Relaxed surfaces of EuBi11S6O29F (P1)

Miller indices refer to the conventional cell with roughly a = 12.4 Å, b = 9.3 Å, c = 9.0 Å, alpha = 82.8°, beta = 130.5°, gamma = 117.4°. A slab's termination, or an adsorbate's site, needn't be the most stable one. Unless it was free, the lattice is the bulk crystal's, which may come from another functional.

A (10-1) slab (22 Bi, 2 Eu, 2 F, 58 O and 12 S atoms, net moment 14 μB), relaxed in r2SCAN with the first 50 atoms held:
96
Lattice="9.3205 0 0 -4.6288 8.3645 0 0 0 32.7587" pbc="T T F"
F 4.219 4.554 12.045
Eu -3.238 6.133 11.987
S 8.137 0.191 12.248
O 6.694 0.205 12.757
O -1.866 4.287 12.848
O 4.065 7.255 12.793
O -0.528 1.34 13.017
Bi 5.219 2.287 13.116
S -0.401 7.486 13.522
Bi 2.392 5.016 13.584
O -1.908 7.405 13.601
O 0.783 3.613 13.857
O 4.534 0.453 14.299
O 3.486 3.072 14.262
Bi 1.447 1.509 14.409
O 0.168 6.401 14.415
Bi -1.163 4.054 14.93
O 6.359 2.485 14.989
S 5.413 6.349 15.296
O -4.141 7.839 15.476
Bi 7.231 0.591 15.881
O -0.273 1.982 15.865
O -2.581 6.063 16.026
O 4.338 5.725 16.185
O 2.566 1.297 16.574
Bi 4.257 2.796 16.596
S 1.647 5.241 16.637
O 0.161 5.128 16.862
O 2.205 3.949 17.223
O 5.611 1.079 17.329
Bi -1.261 7.476 17.392
O 2.044 6.355 17.628
O 8.233 0.23 17.973
Bi 0.753 1.606 17.985
S -2.14 4.247 18.152
O 5.668 4.36 18.303
O -3.122 7.916 18.483
Bi 4.24 6.503 18.59
O -1.637 5.59 18.821
O -1.664 3.187 19.115
Bi 6.345 0.707 19.445
O -0.016 7.627 19.419
S 3.652 2.866 19.478
O 2.616 1.799 19.8
O 3.193 4.171 20.049
Bi 0.698 5.632 20.125
O 4.886 2.476 20.299
O 2.576 6.941 20.406
Eu -2.108 7.776 20.831
F 5.349 6.197 20.889
O -0.487 3.791 7.101
S 0.88 3.551 7.591
O -2.995 7.717 7.75
Bi 3.049 0.903 7.86
O 0.982 2.045 7.998
Bi -2.127 5.839 8.522
O -0.558 7.457 8.616
Bi 4.283 7.895 8.809
O 4.742 2.62 8.906
O 0.893 4.265 9.017
S 6.236 2.377 9.108
O 6.378 0.856 9.33
O 2.521 6.614 9.403
O 5.261 6.097 9.627
Bi 2.958 4.62 9.942
Bi 0.71 7.374 10.369
O 6.567 3.024 10.481
O -1.245 5.687 10.544
S 2.607 1.143 10.587
O 1.7 0.026 10.962
O 2.05 2.426 11.101
O 3.932 0.95 11.286
Bi -0.524 3.771 11.262
O 1.539 5.091 11.573
O 0.166 0.739 20.621
S -0.515 1.858 21.371
O 0.464 3.006 21.508
O -0.792 5.956 21.716
Bi 6.244 3.89 22.217
O 4.013 0.519 22.428
S 5.509 0.662 22.441
O 1.798 5.246 22.389
Bi 3.499 6.635 22.415
O -0.652 1.242 22.803
Bi 2.52 3.256 22.813
O 4.381 4.584 23.005
O 5.758 1.989 23.233
O 1.437 7.931 23.334
Bi -0.178 5.711 23.738
O -1.559 3.978 23.804
S -3.113 7.894 23.915
O 1.643 1.025 24.409
O 1.095 3.663 24.397
O 4.9 7.457 24.521
O -1.992 7.13 24.578
Bi -0.332 2.19 24.716

A (10-1) slab (22 Bi, 2 Eu, 2 F, 58 O and 12 S atoms, net moment 13.6 μB), relaxed in r2SCAN with the first 48 atoms held:
96
Lattice="9.3205 0 0 -4.6288 8.3645 0 0 0 32.8435" pbc="T T F"
O 6.359 2.485 12.144
Bi -1.163 4.054 12.085
S 5.413 6.349 12.451
O -4.141 7.839 12.631
Bi 7.231 0.591 13.036
O -0.273 1.982 13.02
O -2.581 6.063 13.181
O 4.338 5.725 13.34
O 2.566 1.297 13.729
Bi 4.257 2.796 13.751
S 1.647 5.241 13.792
O 0.161 5.128 14.016
O 2.205 3.949 14.378
O 5.611 1.079 14.484
Bi -1.261 7.476 14.547
O 2.044 6.355 14.783
O 8.233 0.23 15.128
Bi 0.753 1.606 15.14
S -2.14 4.247 15.307
O 5.668 4.36 15.458
O -3.122 7.916 15.638
Bi 4.24 6.503 15.744
O -1.637 5.59 15.976
O -1.664 3.187 16.27
Bi 6.345 0.707 16.6
S 3.652 2.866 16.633
O -0.016 7.627 16.574
O 2.616 1.799 16.955
O 3.193 4.171 17.204
Bi 0.698 5.632 17.28
O 4.886 2.476 17.454
O 2.576 6.941 17.561
F 5.349 6.197 18.044
Eu -2.108 7.776 17.986
S -0.054 1.834 18.246
O 0.503 0.533 18.792
O 7.824 1.848 18.756
O -0.737 5.93 18.847
O 0.602 2.983 19.015
Bi 6.348 3.93 19.114
S 5.358 0.764 19.521
O 3.851 0.683 19.599
Bi 3.522 6.659 19.583
O 1.913 5.256 19.855
O 5.664 2.096 20.297
O 4.616 4.715 20.261
Bi 2.577 3.152 20.408
O 1.298 8.044 20.413
O -2.69 8.202 7.749
S 2.545 1.221 7.811
O -1.004 5.695 7.901
Bi 0.519 7.165 8.006
O 4.035 0.958 8.269
Bi -0.178 3.83 8.732
O 1.452 5.322 8.89
O 1.942 1.946 9.02
Eu -3.127 6.15 8.972
S 8.233 0.331 9.186
O 6.693 0.288 9.346
F 4.421 4.524 9.325
O 4.055 7.287 9.522
O -1.929 4.125 9.99
Bi 5.273 2.411 10.228
O 8.626 1.213 10.396
O -1.861 7.43 10.608
S -0.361 7.485 10.609
Bi 2.561 5.027 10.741
O 0.779 3.642 10.909
O 4.635 0.414 11.321
O 3.514 3.051 11.407
O 0.171 6.371 11.446
Bi 1.44 1.498 11.495
Bi -0.018 5.669 20.989
O -1.965 4.21 21.059
O 1.542 1.126 21.408
S -2.606 8.075 21.417
O 0.999 3.759 21.872
O -1.193 8.085 22.019
Bi 8.098 1.832 22.158
Bi 5.546 4.347 22.543
O -3.478 7.414 22.525
O 3.608 2.852 22.654
S 2.841 6.819 22.692
O 1.354 6.691 22.905
O 6.368 2.428 23.178
O 3.208 8.207 23.322
Bi 4.388 1.005 23.573
O 3.511 5.808 23.591
O 0.113 1.91 23.859
Bi 1.641 3.485 23.919
S -1.279 5.756 24.107
O -2.679 5.187 24.432
O 2.545 1.422 24.65
Bi -3.591 8.303 24.573
O -1.414 7.193 24.723
O -0.272 4.992 24.907

A (1-10) slab (22 Bi, 2 Eu, 2 F, 58 O and 12 S atoms, net moment 12.4 μB), relaxed in r2SCAN with the first 40 atoms held:
96
Lattice="9.0658 0 0 -2.1006 9.3576 0 0 0 31.9128" pbc="T T F"
Bi 8.283 1.333 12.777
Bi 2.688 5.981 12.925
O 2.55 3.128 13.061
O 6.025 7.814 13.157
Bi 4.6 0.285 13.558
Bi -0.731 4.953 13.651
O 5.47 3.09 13.756
O -0.179 7.376 13.788
O 2.125 0.376 14.073
O 4.725 5.333 14.418
F 6.926 0.525 14.627
O 2.895 7.487 14.577
O -0.337 2.621 14.668
O 1.481 5.077 14.686
S -0.596 8.497 14.723
S 4.734 3.861 14.805
Bi 1.985 3.003 15.427
Eu 5.287 7.641 15.481
O 4.11 1.374 15.857
O 7.257 6.279 15.986
O 0.23 8.274 16.005
O 5.618 3.789 16.055
Bi 1.984 6.742 16.437
Bi 7.683 2.22 16.586
O -0.646 4.368 16.861
O 2.989 8.842 17.003
S 4.131 0.722 17.235
S 7.383 5.479 17.262
O 0.623 1.921 17.445
O 2.558 3.987 17.432
O 4.143 6.468 17.407
O 5.963 8.754 17.562
O 4.937 1.612 18.148
Bi 4.646 4.421 18.211
Bi -1.027 9.076 18.247
O -0.938 6.331 18.27
O 1.217 7.956 18.836
O 7.141 3.219 18.898
Bi 4.559 7.986 18.992
Bi 1.258 3.32 19.113
O 0.702 2.021 8.367
Bi 3.526 1.73 8.531
S -0.111 0.827 8.769
S 3.388 5.428 8.8
Bi 6.869 6.591 8.819
O 4.451 6.533 8.942
O 4.198 4.126 9.026
O -1.151 9.041 8.987
O 1.75 9.035 9.346
O 5.52 1.782 9.426
O -0.133 6.551 9.477
O 7.045 4.616 9.578
O 2.516 5.625 10.038
Bi 0.299 4.455 10.15
O 8.371 1.101 10.166
Bi 3.818 9.127 10.208
O 2.158 3 10.708
Bi 0.335 8.239 10.733
O 6.446 7.579 10.793
Bi 5.835 3.406 10.9
O 3.349 1.242 11.749
O 7.959 3.306 11.932
O 2.411 8.074 11.899
O 6.21 0.974 12.017
S 2.138 2.175 11.958
O 0.603 5.487 12.04
S 5.736 6.882 12.005
O 6.556 5.627 12.2
O 2.133 5.958 19.807
O 7.598 1.06 19.852
O 1.648 1.295 19.918
O 3.353 3.553 20.031
O 5.185 5.977 20
S 6.824 2.336 20.103
S 1.135 7.065 20.066
O 6.988 8.258 20.074
Bi 7.299 6.259 20.938
Bi 3.871 1.508 21.049
O 1.8 7.908 21.209
O 7.564 3.017 21.266
Bi 0.269 0.409 21.683
Bi 3.617 4.937 21.692
O 1.498 3.877 21.986
O 5.052 8.453 22.132
O 4.469 3.11 22.397
O 2.432 0.757 22.492
O -1.022 7.779 22.46
S 0.451 4.781 22.682
F 6.106 5.332 22.708
O 5.176 0.316 22.974
Bi 0.923 8.221 23.255
Eu 6.59 3.074 23.404
O 1.333 5.806 23.404
S 4.412 8.986 23.403
O -0.239 3.943 23.723
O 7.385 0.841 23.791

A (100) slab (22 Bi, 2 Eu, 2 F, 58 O and 12 S atoms, net moment 14 μB), relaxed in r2SCAN with the first 52 atoms held:
96
Lattice="9.3205 0 0 -1.1297 8.9951 0 0 0 32.7045" pbc="T T F"
Eu 0.261 2.895 11.928
O 2.353 4.311 12.04
Bi 1.108 6.331 12.262
O 8.568 5.178 12.495
O 1.591 1.076 12.884
O 7.564 1.898 12.884
S 3.098 1.138 12.978
O 7.549 8.149 12.969
O 5.973 5.555 13.255
Bi 4.086 4.021 13.455
Bi 4.972 7.547 13.993
O 3.404 0.132 14.146
O 5.565 1.693 14.183
O 3.351 6.033 14.208
S 7.007 2.196 14.262
O 0.356 3.473 14.464
Bi 7.814 5.292 14.606
O 0.307 6.736 14.56
O 2.626 2.858 15.039
Bi -0.813 8.825 15.163
O 7.663 1.231 15.252
O 6.788 7.308 15.363
S 1.392 3.594 15.572
O 5.397 3.893 15.954
Bi 1.998 6.441 16.03
O 4.1 8.078 16.017
Bi 4.089 0.96 16.165
O 1.227 8.685 16.727
O 0.934 2.794 16.751
O -0.054 5.614 17.049
S 4.921 4.645 17.172
O 3.409 4.477 17.256
O 7.844 8.985 17.333
Bi 5.898 7.849 17.571
O 6.324 0.858 18.18
Bi 7.759 2.453 18.173
O 7.222 5.753 18.274
O 5.424 3.742 18.37
S -0.613 5.954 18.426
F 3.089 1.598 18.589
Bi 1.262 0.001 18.762
O 2.078 6.31 18.984
Bi 1.981 3.803 19.31
O -0.216 4.775 19.341
O 4.48 6.404 19.346
O 0.317 1.938 19.409
S 3.153 7.07 19.76
O 7.229 7.927 19.972
Eu 4.953 1.367 20.152
O 7.045 2.783 20.264
Bi 5.8 4.803 20.485
O 3.939 3.65 20.719
O 1.014 4.585 8.033
O 8.056 5.266 8.799
S 0.197 5.582 8.819
O 4.273 2.019 9.33
Bi 2.825 0.511 9.561
O 4.086 8.43 9.563
Bi 2.74 4.06 9.809
O 4.782 6.071 9.883
O 1.689 2.192 10.142
F 7.678 2.92 10.334
O 0.644 5.017 10.331
O 2.553 6.801 10.337
S 4.018 7.246 10.51
Bi 5.854 1.717 10.742
O 6.789 7.694 10.76
Bi 6.739 5.326 10.963
O -0.143 7.953 11.103
O 5.142 3.579 11.42
S 7.802 8.544 11.505
O 3.655 0.39 11.735
O 5.171 8.593 21.06
O 2.938 6.632 21.185
S 6.658 8.662 21.166
O 2.807 0.636 21.344
O 1.38 3.859 21.454
Bi 8.754 2.557 21.664
O 8.019 4.582 22.324
O 7.002 7.678 22.339
Bi 0.589 6.11 22.359
O 5.4 1.85 22.633
S 2.442 0.549 22.824
Bi 3.22 3.632 22.789
O 0.905 0.606 22.861
O 5.071 4.984 22.944
O 1.628 8.129 23.31
O 2.205 5.393 23.545
Bi 4.029 6.972 23.72
O 7.568 2.033 23.753
S 6.073 1.694 23.984
Bi 7.001 4.86 24.194
O -0.677 6.422 24.178
O 6.16 0.205 24.33
Bi 7.488 8.244 24.38
O 6.06 6.731 24.789

A (010) slab (22 Bi, 2 Eu, 2 F, 58 O and 12 S atoms, net moment 14 μB), relaxed in r2SCAN with the first 37 atoms held:
96
Lattice="9.0658 0 0 -0.9391 9.5136 0 0 0 30.4126" pbc="T T F"
O 2.42 1.242 12.296
O 8.094 7.61 12.402
O 5.082 4.289 12.522
O 0.001 4.955 13.088
O 2.55 8.354 13.116
S 8.322 3.651 13.291
S 5.673 0.711 13.397
S 2.143 6.906 13.366
O 5.47 8.928 13.51
O 0.293 2.731 14.032
O 3.362 6.24 14.039
O 6.557 1.742 14.108
O 6.243 6.269 14.225
O -0.337 9.463 14.384
Bi 2.924 0.796 14.453
Bi 8.283 7.178 14.502
O 3.497 3.021 14.654
Bi 5.585 3.912 14.689
Bi 8.623 1.379 15.724
Bi 4.6 7.301 15.803
O 2.125 7.788 15.993
O 5.049 0.317 16.068
O 8.08 3.874 16.072
Bi 2.198 4.11 16.098
F 6.926 8.339 16.154
O 1.562 1.958 16.426
O 4.298 5.123 16.372
O 5.876 2.398 17.056
O 8.126 6.008 17.156
S 5.07 1.155 17.341
S 7.76 4.557 17.403
S 1.505 7.701 17.387
O 1.921 6.318 17.859
O 4.996 7.051 18.175
O 2.331 8.68 18.245
O 6.028 0.314 18.278
O 2.661 3.817 18.319
O 1.384 2.803 7.914
O 6.191 8.595 7.932
O 3.241 4.769 7.986
Bi 3.606 2.442 8.053
Bi 6.62 6.218 8.056
F 5.932 3.93 8.208
Bi -0.162 9.287 8.525
O 2.968 0.405 8.577
O -0.397 7.128 8.562
O 4.494 6.74 8.652
O 6.476 1.227 8.897
S 3.367 5.804 9.074
S 0.518 3.081 9.166
S 5.694 9.275 9.227
O 0.648 1.76 9.931
O 1.26 4.097 10.024
O 6.942 5.71 10.097
O 6.998 9.15 10.081
O 3.858 2.396 10.187
O 4.042 5.045 10.278
Eu 6.279 3.211 10.441
O 0.544 8.775 10.537
Bi 3.597 0.15 10.707
Bi -0.045 6.433 10.661
Bi 2.967 3.755 11.827
O 5.689 1.135 11.925
O 8.21 3.024 11.911
O 2.196 6.278 11.969
Bi 0.202 0.366 12.089
Bi 5.61 6.456 12.123
O -0.304 3.957 18.357
O -0.055 0.776 18.453
Bi 4.82 4.883 18.588
Eu 7.273 7.943 18.561
Bi 2.054 1.488 18.696
Bi 7.644 1.666 19.933
O 6.733 6.037 20.034
O 0.019 7.842 20.045
Bi 1.304 4.932 20.082
Bi 3.961 8.179 20.053
O 1.03 2.711 20.274
O 3.672 5.721 20.296
O 4.603 1.291 20.402
O 6.198 9.046 20.461
O 2.045 0.297 20.956
S 0.636 8.343 21.335
O 8.179 4.641 21.411
S 7.002 5.577 21.478
O 1.926 7.559 21.453
O 5.084 3.273 21.657
S 4.501 1.849 21.812
O 8.478 1.298 21.893
O 2.142 4.293 22.041
O 4.637 7.537 22.111
Bi 1.371 2.1 22.264
Bi 4.088 5.286 22.327
O 7.468 6.806 22.262
Bi 6.286 8.802 22.56
O 5.474 1.061 22.66
